Relaxed crystal structures

KPdBi2 (P4/nmm), relaxed in PBE:
{"group": "P4/nmm", "origin": 2, "cell": {"a": 4.692, "c": 12.032}, "sites": [["K", "2c", 0.25, 0.25, 0.2523], ["Pd", "2a", 0.75, 0.25, 0], ["Bi", "2b", 0.75, 0.25, 0.5], ["Bi", "2c", 0.25, 0.25, 0.8836]]}

Pd2TlBi (P4/nmm), relaxed in PBE:
{"group": "P4/nmm", "origin": 2, "cell": {"a": 3.923, "c": 12.704}, "sites": [["Tl", "2c", 0.25, 0.25, 0.3375], ["Pd", "2a", 0.75, 0.25, 0], ["Pd", "2b", 0.75, 0.25, 0.5], ["Bi", "2c", 0.25, 0.25, 0.8417]]}

Li2BaPd (P4/nmm), relaxed in PBE:
{"group": "P4/nmm", "origin": 2, "cell": {"a": 4.187, "c": 12.538}, "sites": [["Ba", "2c", 0.25, 0.25, 0.2381], ["Li", "2a", 0.75, 0.25, 0], ["Li", "2b", 0.75, 0.25, 0.5], ["Pd", "2c", 0.25, 0.25, 0.8636]]}

LiBaPdAl (P4/nmm), relaxed in PBE:
{"group": "P4/nmm", "origin": 2, "cell": {"a": 4.271, "c": 12.532}, "sites": [["Ba", "2c", 0.25, 0.25, 0.2385], ["Al", "2a", 0.75, 0.25, 0], ["Li", "2b", 0.75, 0.25, 0.5], ["Pd", "2c", 0.25, 0.25, 0.8912]]}
